Relaxed structures from a DFT study of Cl substituting for Ir at the Σ3 (111)[1-10] symmetric tilt grain boundary in CsCl-type IrAl

They can include metastable forms and reference structures, such as a clean host or a free molecule. Learned potentials proposed many of the starting structures, and made any amorphous part.

A periodic cell (64 Al, 1 Cl and 63 Ir atoms), relaxed in r2SCAN with the first 20 atoms held:
128
Lattice="8.4672 0 0 4.2336 7.3328 0 0 0 28.9184" pbc="T T T"
Al 3.175 0.611 0
Al 7.409 0.611 0
Al 5.292 4.277 0
Al 9.526 4.277 0
Ir 3.175 3.055 1.289
Ir 7.409 3.055 1.289
Ir 5.292 6.722 1.289
Ir 9.526 6.722 1.289
Al 1.058 1.833 1.959
Al 5.292 1.833 1.959
Al 3.175 5.5 1.959
Al 7.409 5.5 1.959
Al 1.058 1.833 26.959
Al 5.292 1.833 26.959
Al 3.175 5.5 26.959
Al 7.409 5.5 26.959
Ir 3.175 3.055 27.63
Ir 7.409 3.055 27.63
Ir 5.292 6.722 27.63
Ir 9.526 6.722 27.63
Ir 3.161 0.603 2.959
Ir 7.394 0.603 2.958
Ir 5.277 4.269 2.957
Ir 9.511 4.269 2.958
Al 3.154 3.042 3.777
Al 7.388 3.043 3.775
Al 5.272 6.71 3.774
Al 9.504 6.71 3.777
Ir 5.262 1.816 4.645
Ir 9.499 1.816 4.645
Ir 7.381 5.485 4.645
Ir 11.614 5.483 4.641
Al 3.141 0.591 5.482
Al 7.373 0.593 5.471
Al 5.258 4.256 5.471
Al 9.49 4.257 5.475
Ir 7.367 3.031 6.348
Ir 3.133 3.031 6.358
Ir 5.25 6.697 6.351
Ir 9.484 6.697 6.358
Al 5.241 1.803 7.207
Al 9.479 1.806 7.208
Al 7.361 5.473 7.209
Al 11.592 5.47 7.19
Ir 7.352 0.588 8.049
Ir 5.244 4.239 8.049
Ir 3.121 0.58 8.067
Ir 9.46 4.239 8.052
Al 7.35 3.021 8.942
Al 5.23 6.685 8.917
Al 3.108 3.013 8.954
Al 9.456 6.684 8.954
Ir 11.557 5.45 9.71
Ir 5.215 1.789 9.77
Ir 9.465 1.788 9.769
Ir 7.34 5.469 9.769
Al 7.322 0.567 10.619
Al 5.211 4.224 10.62
Al 9.455 4.236 10.652
Al 3.098 0.566 10.761
Ir 5.182 6.658 11.391
Ir 3.096 2.989 11.487
Ir 7.326 3.008 11.453
Ir 9.429 6.686 11.486
Al 5.183 1.77 12.431
Al 9.426 1.811 12.402
Al 7.34 5.425 12.403
Al 11.544 5.442 12.392
Ir 7.311 0.569 13.109
Ir 5.207 4.213 13.109
Ir 9.449 4.233 13.175
Cl 2.463 0.195 13.862
Al 7.387 3.043 14.429
Al 4.744 6.406 14.388
Al 3.268 3.265 14.6
Al 9.755 6.696 14.6
Ir 7.537 0.666 15.784
Ir 3.44 0.766 15.821
Ir 9.612 4.328 15.764
Ir 5.404 4.361 15.785
Al 5.464 1.932 16.433
Al 1.175 1.868 16.459
Al 3.246 5.541 16.547
Al 7.497 5.583 16.46
Ir 7.513 3.115 17.45
Ir 3.269 3.118 17.47
Ir 5.382 6.774 17.469
Ir 9.626 6.772 17.47
Al 3.252 0.656 18.283
Al 7.497 0.667 18.277
Al 5.384 4.327 18.277
Al 9.611 4.327 18.274
Ir 1.139 1.878 19.152
Ir 5.368 1.877 19.15
Ir 3.246 5.541 19.173
Ir 7.487 5.547 19.152
Al 3.245 3.096 19.983
Al 7.478 3.096 19.97
Al 5.361 6.762 19.975
Al 9.595 6.762 19.983
Ir 3.237 0.647 20.866
Ir 7.471 0.647 20.864
Ir 5.354 4.313 20.864
Ir 9.582 4.31 20.867
Al 1.111 1.864 21.712
Al 5.347 1.865 21.71
Al 3.228 5.53 21.721
Al 7.462 5.53 21.712
Ir 3.22 3.081 22.564
Ir 7.452 3.081 22.562
Ir 5.338 6.749 22.562
Ir 9.57 6.748 22.564
Al 3.212 0.633 23.446
Al 7.446 0.633 23.445
Al 5.33 4.299 23.445
Al 9.562 4.299 23.445
Ir 1.088 1.851 24.273
Ir 5.321 1.85 24.273
Ir 3.205 5.517 24.275
Ir 7.438 5.517 24.273
Al 3.198 3.068 25.144
Al 7.431 3.068 25.142
Al 5.314 6.735 25.143
Al 9.548 6.735 25.144
Ir 3.189 0.619 25.961
Ir 7.423 0.62 25.96
Ir 5.306 4.286 25.961
Ir 9.539 4.286 25.96

A periodic cell (64 Al, 1 Cl and 63 Ir atoms), relaxed in r2SCAN with the first 20 atoms held:
128
Lattice="8.4672 0 0 4.2336 7.3328 0 0 0 28.9184" pbc="T T T"
Al 3.175 0.611 0
Al 7.409 0.611 0
Al 5.292 4.277 0
Al 9.526 4.277 0
Ir 3.175 3.055 1.289
Ir 7.409 3.055 1.289
Ir 5.292 6.722 1.289
Ir 9.526 6.722 1.289
Al 1.058 1.833 1.959
Al 5.292 1.833 1.959
Al 3.175 5.5 1.959
Al 7.409 5.5 1.959
Al 1.058 1.833 26.959
Al 5.292 1.833 26.959
Al 3.175 5.5 26.959
Al 7.409 5.5 26.959
Ir 3.175 3.055 27.63
Ir 7.409 3.055 27.63
Ir 5.292 6.722 27.63
Ir 9.526 6.722 27.63
Ir 3.175 0.614 2.957
Ir 7.408 0.611 2.955
Ir 5.29 4.276 2.956
Ir 9.528 4.276 2.957
Al 3.176 3.056 3.787
Al 7.409 3.058 3.776
Al 5.295 6.721 3.776
Al 9.524 6.721 3.776
Ir 1.059 1.833 4.644
Ir 5.292 1.833 4.644
Ir 3.176 5.5 4.644
Ir 7.409 5.5 4.637
Al 3.176 0.614 5.479
Al 7.41 0.612 5.468
Al 5.29 4.276 5.479
Al 9.529 4.276 5.479
Ir 7.41 3.067 6.347
Ir 5.303 6.716 6.347
Ir 9.517 6.716 6.347
Ir 3.176 3.056 6.373
Al 1.06 1.834 7.207
Al 5.292 1.834 7.207
Al 3.176 5.499 7.207
Al 7.409 5.5 7.212
Ir 7.41 0.612 8.013
Ir 3.176 0.619 8.061
Ir 5.287 4.274 8.061
Ir 9.533 4.274 8.061
Al 7.41 3.053 8.926
Al 5.29 6.724 8.926
Al 9.529 6.724 8.926
Al 3.176 3.056 9.086
Ir 1.059 1.834 9.763
Ir 5.294 1.834 9.762
Ir 3.177 5.5 9.762
Ir 7.41 5.5 9.759
Al 7.41 0.612 10.616
Al 3.177 0.668 10.659
Al 5.246 4.25 10.658
Al 9.576 4.25 10.659
Ir 7.41 3.054 11.43
Ir 5.291 6.723 11.429
Ir 9.528 6.723 11.429
Al 5.365 1.791 12.391
Al 9.457 1.793 12.393
Al 7.409 5.5 12.413
Al 11.643 5.584 12.391
Cl 3.177 3.057 12.77
Ir 3.177 0.413 13.162
Ir 7.412 0.613 13.164
Ir 5.465 4.377 13.162
Ir 9.355 4.378 13.162
Al 7.413 3.059 14.495
Al 5.297 6.724 14.495
Al 9.53 6.725 14.492
Al 3.181 3.059 15.02
Ir 3.179 0.63 15.773
Ir 7.412 0.613 15.763
Ir 5.281 4.272 15.774
Ir 9.544 4.272 15.773
Al 5.312 1.826 16.439
Al 9.512 1.826 16.438
Al 7.412 5.502 16.411
Al 11.645 5.522 16.439
Ir 7.412 3.066 17.444
Ir 5.302 6.72 17.444
Ir 9.521 6.72 17.444
Ir 3.179 3.058 17.532
Al 3.178 0.606 18.274
Al 7.412 0.613 18.261
Al 5.301 4.283 18.275
Al 9.522 4.284 18.274
Ir 1.059 1.834 19.149
Ir 5.298 1.833 19.149
Ir 3.178 5.506 19.149
Ir 7.412 5.502 19.145
Al 3.178 3.058 20.017
Al 7.411 3.055 19.968
Al 5.293 6.725 19.968
Al 9.53 6.725 19.968
Ir 3.178 0.611 20.861
Ir 7.411 0.613 20.858
Ir 5.296 4.28 20.861
Ir 9.526 4.28 20.861
Al 1.058 1.833 21.708
Al 5.297 1.833 21.708
Al 3.177 5.505 21.708
Al 7.411 5.501 21.707
Ir 3.177 3.057 22.567
Ir 7.411 3.057 22.559
Ir 5.294 6.723 22.559
Ir 9.527 6.723 22.559
Al 3.177 0.611 23.444
Al 7.411 0.613 23.44
Al 5.295 4.279 23.444
Al 9.526 4.279 23.444
Ir 1.06 1.834 24.27
Ir 5.293 1.834 24.271
Ir 3.176 5.501 24.271
Ir 7.41 5.501 24.271
Al 3.176 3.056 25.146
Al 7.41 3.056 25.142
Al 5.293 6.723 25.142
Al 9.527 6.723 25.142
Ir 3.176 0.611 25.959
Ir 7.409 0.612 25.957
Ir 5.293 4.278 25.959
Ir 9.526 4.278 25.959

A slab (64 Al, 1 Cl and 63 Ir atoms), relaxed in r2SCAN with the first 20 atoms held:
128
Lattice="8.4672 0 0 4.2336 7.3328 0 0 0 40.12" pbc="T T F"
Al 5.289 1.839 17.598
Al 9.523 1.839 17.598
Al 7.406 5.506 17.598
Al 11.639 5.506 17.598
Ir 3.172 3.061 18.259
Ir 7.406 3.061 18.259
Ir 5.289 6.728 18.259
Ir 9.523 6.728 18.259
Al 3.172 0.617 19.563
Al 7.406 0.617 19.563
Al 5.289 4.283 19.563
Al 9.523 4.283 19.563
Ir 3.172 3.061 20.841
Ir 7.406 3.061 20.841
Ir 5.289 6.728 20.841
Ir 9.523 6.728 20.841
Al 5.289 1.839 21.519
Al 9.523 1.839 21.519
Al 7.406 5.506 21.519
Al 11.639 5.506 21.519
Cl 5.925 2.222 5.017
Ir 7.459 0.704 6.474
Ir 5.392 4.286 6.474
Ir 9.534 4.289 6.554
Al 3.201 5.52 7.006
Al 1.128 1.827 7.091
Al 7.432 5.573 7.089
Al 5.224 1.799 7.201
Ir 3.183 3.039 8.045
Ir 5.278 6.721 8.003
Ir 9.511 6.746 8.046
Ir 7.418 3.067 8.102
Al 3.159 0.608 8.682
Al 7.405 0.612 8.889
Al 5.285 4.283 8.889
Al 9.527 4.284 8.92
Ir 1.064 1.821 9.757
Ir 5.284 1.835 9.784
Ir 7.396 5.521 9.756
Ir 11.635 5.502 9.799
Al 5.289 6.726 10.549
Al 3.172 3.053 10.565
Al 7.406 3.06 10.583
Al 9.516 6.73 10.565
Ir 3.169 0.614 11.462
Ir 7.404 0.621 11.486
Ir 5.293 4.278 11.486
Ir 9.513 4.277 11.484
Al 5.284 1.835 12.33
Al 9.524 1.833 12.319
Al 7.403 5.508 12.318
Al 11.638 5.504 12.329
Ir 3.169 3.061 13.176
Ir 7.406 3.06 13.187
Ir 5.286 6.725 13.172
Ir 9.522 6.724 13.177
Al 3.17 0.615 14.047
Al 7.405 0.617 14.062
Al 5.289 4.282 14.063
Al 9.52 4.281 14.064
Ir 5.287 1.838 14.894
Ir 9.524 1.837 14.893
Ir 7.405 5.507 14.893
Ir 11.638 5.505 14.894
Al 3.172 3.06 15.763
Al 7.406 3.061 15.765
Al 5.29 6.727 15.761
Al 9.521 6.728 15.763
Ir 3.172 0.618 16.581
Ir 7.406 0.617 16.584
Ir 5.289 4.285 16.584
Ir 9.523 4.284 16.584
Ir 3.172 0.617 22.522
Ir 7.406 0.617 22.522
Ir 5.289 4.283 22.521
Ir 9.523 4.283 22.521
Al 3.172 3.059 23.339
Al 7.406 3.059 23.339
Al 5.289 6.726 23.339
Al 9.523 6.726 23.339
Ir 5.289 1.837 24.214
Ir 9.523 1.837 24.214
Ir 7.406 5.503 24.214
Ir 11.64 5.503 24.214
Al 3.172 0.614 25.048
Al 7.406 0.614 25.048
Al 5.289 4.28 25.048
Al 9.523 4.28 25.048
Ir 3.172 3.058 25.925
Ir 7.406 3.058 25.925
Ir 5.289 6.724 25.925
Ir 9.523 6.724 25.925
Al 5.289 1.835 26.792
Al 9.523 1.835 26.792
Al 7.406 5.501 26.792
Al 11.639 5.501 26.792
Ir 3.172 0.611 27.633
Ir 7.406 0.611 27.633
Ir 5.289 4.278 27.633
Ir 9.523 4.278 27.633
Al 3.172 3.055 28.51
Al 7.406 3.055 28.51
Al 5.289 6.722 28.51
Al 9.523 6.722 28.51
Ir 5.289 1.832 29.348
Ir 9.523 1.832 29.348
Ir 7.406 5.498 29.348
Ir 11.639 5.498 29.348
Al 3.172 0.61 30.261
Al 7.406 0.61 30.261
Al 5.289 4.277 30.261
Al 9.523 4.277 30.261
Ir 3.172 3.054 31.019
Ir 7.406 3.054 31.019
Ir 5.289 6.72 31.019
Ir 9.523 6.72 31.019
Al 5.289 1.833 32.159
Al 9.523 1.833 32.159
Al 7.406 5.5 32.159
Al 11.639 5.5 32.159
Ir 3.172 0.611 32.749
Ir 7.406 0.611 32.749
Ir 5.289 4.278 32.749
Ir 9.523 4.278 32.749
Al 3.172 3.052 33.624
Al 7.406 3.052 33.624
Al 5.289 6.718 33.624
Al 9.523 6.718 33.624

A slab (64 Al, 1 Cl and 63 Ir atoms), relaxed in r2SCAN with the first 20 atoms held:
128
Lattice="8.4672 0 0 4.2336 7.3328 0 0 0 40.12" pbc="T T F"
Al 5.289 1.839 17.598
Al 9.523 1.839 17.598
Al 7.406 5.506 17.598
Al 11.639 5.506 17.598
Ir 3.172 3.061 18.259
Ir 7.406 3.061 18.259
Ir 5.289 6.728 18.259
Ir 9.523 6.728 18.259
Al 3.172 0.617 19.563
Al 7.406 0.617 19.563
Al 5.289 4.283 19.563
Al 9.523 4.283 19.563
Ir 3.172 3.061 20.841
Ir 7.406 3.061 20.841
Ir 5.289 6.728 20.841
Ir 9.523 6.728 20.841
Al 5.289 1.839 21.519
Al 9.523 1.839 21.519
Al 7.406 5.506 21.519
Al 11.639 5.506 21.519
Ir 7.406 0.646 6.525
Ir 5.315 4.27 6.526
Ir 9.497 4.27 6.526
Al 11.639 5.505 7.025
Al 1.082 1.824 7.105
Al 5.263 1.824 7.105
Al 7.406 5.538 7.103
Ir 3.172 3.036 8.038
Ir 5.31 6.74 8.039
Ir 9.502 6.74 8.039
Ir 7.406 3.062 8.083
Al 3.172 0.616 8.681
Al 7.406 0.616 8.902
Al 5.289 4.283 8.903
Al 9.523 4.283 8.903
Ir 1.066 1.833 9.766
Ir 5.278 1.833 9.766
Ir 7.406 5.518 9.766
Ir 11.639 5.505 9.799
Al 3.172 3.054 10.56
Al 7.406 3.061 10.573
Al 5.295 6.73 10.56
Al 9.517 6.73 10.56
Ir 3.172 0.617 11.465
Ir 7.406 0.623 11.488
Ir 5.294 4.28 11.488
Ir 9.517 4.28 11.488
Al 5.285 1.837 12.32
Al 9.526 1.837 12.32
Al 7.406 5.509 12.32
Al 11.639 5.505 12.33
Ir 3.172 3.063 13.176
Ir 7.406 3.061 13.187
Ir 5.288 6.726 13.176
Ir 9.524 6.726 13.176
Al 3.172 0.617 14.047
Al 7.406 0.618 14.063
Al 5.29 4.282 14.064
Al 9.522 4.282 14.063
Ir 5.288 1.838 14.894
Ir 9.524 1.838 14.894
Ir 7.406 5.507 14.893
Ir 11.639 5.506 14.896
Al 3.172 3.06 15.762
Al 7.406 3.061 15.764
Al 5.29 6.728 15.762
Al 9.522 6.728 15.762
Ir 3.172 0.617 16.582
Ir 7.406 0.617 16.585
Ir 5.289 4.284 16.585
Ir 9.523 4.284 16.585
Ir 3.172 0.617 22.523
Ir 7.406 0.617 22.522
Ir 5.289 4.283 22.522
Ir 9.522 4.283 22.522
Al 3.172 3.06 23.34
Al 7.406 3.06 23.339
Al 5.29 6.726 23.338
Al 9.522 6.726 23.338
Ir 5.29 1.838 24.216
Ir 9.522 1.838 24.216
Ir 7.406 5.504 24.216
Ir 11.639 5.505 24.213
Al 3.172 0.616 25.048
Al 7.406 0.615 25.047
Al 5.288 4.281 25.047
Al 9.524 4.281 25.047
Ir 3.172 3.058 25.929
Ir 7.406 3.06 25.93
Ir 5.289 6.725 25.926
Ir 9.523 6.725 25.926
Al 5.288 1.835 26.79
Al 9.524 1.835 26.79
Al 7.406 5.502 26.792
Al 11.639 5.501 26.783
Ir 3.172 0.613 27.635
Ir 7.406 0.611 27.637
Ir 5.283 4.279 27.637
Ir 9.528 4.279 27.637
Al 3.172 3.052 28.528
Al 7.406 3.055 28.509
Al 5.294 6.723 28.506
Al 9.517 6.723 28.506
Ir 7.406 5.498 29.347
Ir 1.06 1.829 29.354
Ir 5.285 1.829 29.354
Ir 11.639 5.504 29.356
Al 3.172 0.613 30.27
Al 7.406 0.618 30.259
Al 5.293 4.269 30.25
Al 9.518 4.269 30.25
Ir 7.406 3.054 31.02
Ir 5.307 6.724 31.025
Ir 9.505 6.724 31.025
Ir 3.172 3.036 31.066
Al 11.639 5.503 32.028
Al 1.069 1.82 32.133
Al 5.275 1.82 32.133
Al 7.406 5.473 32.186
Ir 5.284 4.258 32.739
Ir 9.528 4.258 32.739
Ir 3.172 0.516 32.812
Ir 7.406 0.602 32.755
Al 7.406 3.033 33.608
Al 5.164 6.613 33.598
Al 9.648 6.613 33.598
Al 3.172 3.349 33.721
Cl 3.172 1.596 35.114

A slab (64 Al and 64 Ir atoms), relaxed in r2SCAN with the first 20 atoms held:
128
Lattice="8.4672 0 0 4.2336 7.3328 0 0 0 40.12" pbc="T T F"
Al 5.289 1.839 17.598
Al 9.523 1.839 17.598
Al 7.406 5.506 17.598
Al 11.639 5.506 17.598
Ir 3.172 3.061 18.259
Ir 7.406 3.061 18.259
Ir 5.289 6.728 18.259
Ir 9.523 6.728 18.259
Al 3.172 0.617 19.563
Al 7.406 0.617 19.563
Al 5.289 4.283 19.563
Al 9.523 4.283 19.563
Ir 3.172 3.061 20.841
Ir 7.406 3.061 20.841
Ir 5.289 6.728 20.841
Ir 9.523 6.728 20.841
Al 5.289 1.839 21.519
Al 9.523 1.839 21.519
Al 7.406 5.506 21.519
Al 11.639 5.506 21.519
Ir 7.404 3.057 5.532
Ir 7.406 0.714 6.511
Ir 5.376 4.234 6.511
Ir 9.434 4.233 6.511
Al 11.639 5.502 6.822
Al 1.124 1.798 7.067
Al 5.221 1.798 7.066
Al 7.406 5.584 7.066
Ir 3.172 3.072 8.02
Ir 5.277 6.719 8.021
Ir 9.535 6.72 8.021
Ir 7.407 3.06 8.139
Al 3.172 0.615 8.692
Al 7.406 0.599 8.915
Al 5.275 4.29 8.915
Al 9.538 4.29 8.915
Ir 5.29 1.838 9.754
Ir 9.522 1.838 9.755
Ir 7.406 5.503 9.754
Ir 11.64 5.504 9.801
Al 3.173 3.05 10.547
Al 5.298 6.731 10.547
Al 9.514 6.731 10.547
Al 7.406 3.06 10.636
Ir 3.173 0.616 11.443
Ir 7.406 0.616 11.489
Ir 5.29 4.282 11.489
Ir 9.523 4.282 11.489
Al 1.061 1.835 12.317
Al 5.284 1.835 12.317
Al 7.406 5.511 12.317
Al 11.64 5.505 12.328
Ir 3.173 3.058 13.172
Ir 7.406 3.06 13.196
Ir 5.292 6.728 13.172
Ir 9.52 6.728 13.172
Al 3.172 0.616 14.045
Al 7.406 0.615 14.064
Al 5.288 4.284 14.065
Al 9.524 4.284 14.065
Ir 5.288 1.838 14.893
Ir 9.524 1.838 14.893
Ir 7.406 5.507 14.893
Ir 11.64 5.506 14.893
Al 3.172 3.059 15.761
Al 7.406 3.061 15.77
Al 5.291 6.728 15.761
Al 9.521 6.728 15.761
Ir 3.172 0.618 16.58
Ir 7.406 0.616 16.584
Ir 5.288 4.285 16.585
Ir 9.524 4.285 16.585
Ir 3.172 0.617 22.522
Ir 7.406 0.617 22.522
Ir 5.289 4.283 22.521
Ir 9.523 4.283 22.522
Al 3.172 3.059 23.339
Al 7.406 3.06 23.339
Al 5.289 6.726 23.339
Al 9.523 6.726 23.339
Ir 5.289 1.838 24.214
Ir 9.523 1.838 24.214
Ir 7.406 5.504 24.214
Ir 11.639 5.504 24.214
Al 3.172 0.615 25.048
Al 7.406 0.615 25.048
Al 5.289 4.281 25.048
Al 9.523 4.281 25.048
Ir 3.172 3.058 25.925
Ir 7.406 3.058 25.925
Ir 5.289 6.725 25.925
Ir 9.523 6.725 25.925
Al 5.289 1.836 26.792
Al 9.523 1.836 26.792
Al 7.406 5.502 26.792
Al 11.639 5.502 26.792
Ir 3.172 0.613 27.633
Ir 7.406 0.613 27.633
Ir 5.289 4.279 27.633
Ir 9.523 4.279 27.633
Al 3.172 3.057 28.51
Al 7.406 3.057 28.51
Al 5.289 6.723 28.51
Al 9.523 6.723 28.51
Ir 5.289 1.833 29.348
Ir 9.523 1.833 29.348
Ir 7.406 5.5 29.348
Ir 11.639 5.5 29.348
Al 3.172 0.612 30.261
Al 7.406 0.612 30.261
Al 5.289 4.278 30.261
Al 9.523 4.278 30.261
Ir 3.172 3.055 31.019
Ir 7.406 3.055 31.019
Ir 5.289 6.722 31.019
Ir 9.523 6.722 31.019
Al 5.289 1.835 32.159
Al 9.523 1.835 32.159
Al 7.406 5.501 32.159
Al 11.639 5.501 32.159
Ir 3.172 0.613 32.749
Ir 7.406 0.613 32.749
Ir 5.289 4.28 32.749
Ir 9.523 4.28 32.749
Al 3.172 3.054 33.624
Al 7.406 3.054 33.624
Al 5.289 6.721 33.624
Al 9.523 6.721 33.624
